Relaxed structures from a DFT study of C on P's site in InP (F-43m)

They can include metastable forms, forms that only their symmetry keeps from distorting, and reference structures, such as a clean host or a free molecule. Many lattices were held, and may come from another functional. Learned potentials proposed many of the starting structures, and made any amorphous part.

A supercell with the defect (1 C, 108 In and 107 P atoms, charge -1), relaxed in r2SCAN:
216
Lattice="0 0 17.7201 0 17.7203 0 -17.7203 0 0" pbc="T T T"
In -5.878 0.002 -0.002
In -14.808 2.912 0.014
In -8.854 2.948 0.003
In -11.823 5.897 0.006
In -5.902 5.9 0.003
In -0.007 5.898 0.007
In -14.772 8.867 0.003
In -8.851 8.87 0.006
In -2.946 8.869 0.007
In -11.82 11.819 0.003
In -5.865 11.855 0.014
In -8.851 14.774 0.007
In -11.823 17.713 0.007
In -2.763 14.957 0.19
In -0.189 17.53 0.19
P -16.3 1.421 1.457
P -4.374 1.42 1.497
P -10.337 1.473 1.477
P -13.31 4.41 1.47
P -7.364 4.41 1.484
P -1.477 4.415 1.477
P -16.247 7.384 1.477
P -10.337 7.383 1.477
P -4.426 7.384 1.477
P -13.31 10.357 1.483
P -7.364 10.356 1.47
P -1.477 10.352 1.476
P -16.3 13.347 1.495
P -10.337 13.294 1.477
P -4.374 13.347 1.457
P -13.306 16.244 1.476
P -7.368 16.244 1.477
C -1.477 16.244 1.476
In -0.19 14.957 2.763
In -2.763 17.53 2.763
In -11.82 2.949 2.95
In -5.866 2.912 2.94
In -14.772 5.901 2.95
In -8.851 5.897 2.947
In -2.947 5.898 2.946
In -11.824 8.87 2.947
In -5.902 8.866 2.95
In -0.007 8.869 2.946
In -8.854 11.819 2.95
In -14.809 11.855 2.939
In -11.823 14.774 2.946
In -8.851 17.713 2.946
In -14.795 0.003 2.956
In -17.718 2.925 2.956
In -2.956 11.842 2.956
In -5.878 14.765 2.956
P -1.496 1.421 4.374
P -13.296 1.473 4.426
P -7.374 1.471 4.424
P -16.248 4.425 4.426
P -10.336 4.427 4.426
P -4.424 4.421 4.424
P -13.294 7.384 4.426
P -7.38 7.383 4.426
P -1.477 7.384 4.426
P -16.25 10.347 4.424
P -10.338 10.34 4.426
P -4.426 10.342 4.426
P -13.3 13.296 4.424
P -7.378 13.294 4.426
P -1.458 13.347 4.373
P -16.3 16.225 4.373
P -10.337 16.244 4.426
P -4.374 16.263 4.374
In -17.718 0.003 5.878
In -8.853 2.945 5.899
In -2.94 2.912 5.865
In -14.77 2.951 5.904
In -11.815 5.906 5.902
In -5.899 5.899 5.898
In -0.004 5.901 5.902
In -14.776 8.868 5.898
In -8.86 8.861 5.901
In -2.951 8.866 5.902
In -11.821 11.822 5.898
In -5.904 11.816 5.904
In -0.014 11.855 5.865
In -14.809 14.781 5.865
In -8.854 14.77 5.902
In -2.956 14.765 5.878
In -11.82 17.717 5.902
In -5.866 17.707 5.865
P -16.248 1.473 7.378
P -10.336 1.473 7.38
P -4.425 1.471 7.374
P -13.291 4.43 7.383
P -7.381 4.427 7.381
P -1.484 4.41 7.364
P -16.247 7.384 7.38
P -10.337 7.384 7.382
P -4.427 7.383 7.38
P -13.293 10.34 7.38
P -7.383 10.337 7.383
P -1.471 10.356 7.364
P -16.25 13.296 7.374
P -10.338 13.294 7.38
P -4.426 13.294 7.378
P -13.31 16.237 7.364
P -1.477 16.244 7.368
P -7.364 16.25 7.364
In -11.824 14.773 8.85
In -11.814 2.949 8.859
In -5.899 2.945 8.853
In -0.004 2.949 8.854
In -14.772 5.906 8.859
In -8.858 5.905 8.858
In -2.948 5.897 8.85
In -11.816 8.863 8.857
In -5.902 8.861 8.859
In -0.006 8.87 8.85
In -14.775 11.822 8.852
In -8.86 11.818 8.859
In -2.951 11.819 8.854
In -5.902 14.77 8.854
In -0.007 14.774 8.851
In -14.772 17.717 8.854
In -8.85 17.715 8.85
In -2.947 17.713 8.851
P -13.294 1.473 10.337
P -7.38 1.473 10.336
P -1.477 1.473 10.337
P -16.247 4.427 10.337
P -10.337 4.428 10.337
P -4.427 4.426 10.337
P -13.292 7.383 10.337
P -7.382 7.383 10.337
P -1.477 7.383 10.337
P -16.247 10.34 10.336
P -10.337 10.338 10.337
P -4.427 10.34 10.337
P -13.294 13.294 10.336
P -7.38 13.294 10.337
P -1.477 13.294 10.337
P -16.247 16.244 10.336
P -10.337 16.243 10.337
P -4.426 16.244 10.337
In -14.775 2.945 11.821
In -8.859 2.948 11.814
In -2.95 2.948 11.82
In -11.816 5.905 11.815
In -5.902 5.906 11.814
In -0.006 5.897 11.823
In -14.772 8.861 11.814
In -8.858 8.862 11.816
In -2.948 8.87 11.823
In -11.815 11.819 11.814
In -5.899 11.822 11.821
In -0.004 11.819 11.819
In -14.772 14.77 11.819
In -8.85 14.773 11.823
In -2.946 14.774 11.822
In -11.823 17.715 11.823
In -5.902 17.717 11.82
In -0.007 17.713 11.822
P -16.25 1.471 13.299
P -10.337 1.473 13.294
P -4.426 1.472 13.296
P -13.293 4.427 13.293
P -7.383 4.429 13.291
P -1.47 4.41 13.31
P -16.247 7.383 13.293
P -10.337 7.383 13.292
P -4.427 7.384 13.294
P -13.291 10.338 13.29
P -7.381 10.339 13.293
P -1.484 10.356 13.31
P -16.248 13.294 13.296
P -10.336 13.294 13.293
P -4.424 13.296 13.299
P -7.364 16.237 13.31
P -1.477 16.244 13.306
P -13.31 16.25 13.31
In -2.955 0.002 14.796
In -11.821 2.945 14.775
In -0.013 2.912 14.808
In -5.904 2.95 14.77
In -14.775 5.899 14.775
In -8.859 5.906 14.772
In -2.95 5.9 14.772
In -11.815 8.861 14.771
In -5.899 8.868 14.775
In -0.004 8.866 14.771
In -14.77 11.816 14.769
In -8.853 11.822 14.775
In -2.94 11.855 14.808
In -17.718 14.765 14.795
In -11.82 14.77 14.771
In -5.865 14.78 14.808
In -14.808 17.707 14.808
In -8.854 17.717 14.772
P -13.3 1.471 16.249
P -7.378 1.472 16.248
P -16.249 4.421 16.249
P -10.337 4.426 16.247
P -4.426 4.424 16.248
P -13.294 7.383 16.247
P -7.38 7.384 16.247
P -1.477 7.383 16.247
P -16.248 10.342 16.247
P -10.336 10.34 16.247
P -4.424 10.346 16.249
P -13.296 13.294 16.247
P -7.374 13.296 16.249
P -10.337 16.243 16.247
P -1.457 1.42 16.3
P -1.496 13.347 16.3
P -4.374 16.224 16.3
P -16.3 16.263 16.299
In -2.955 2.924 17.718
In -17.718 11.842 17.717
In -14.795 14.765 17.717
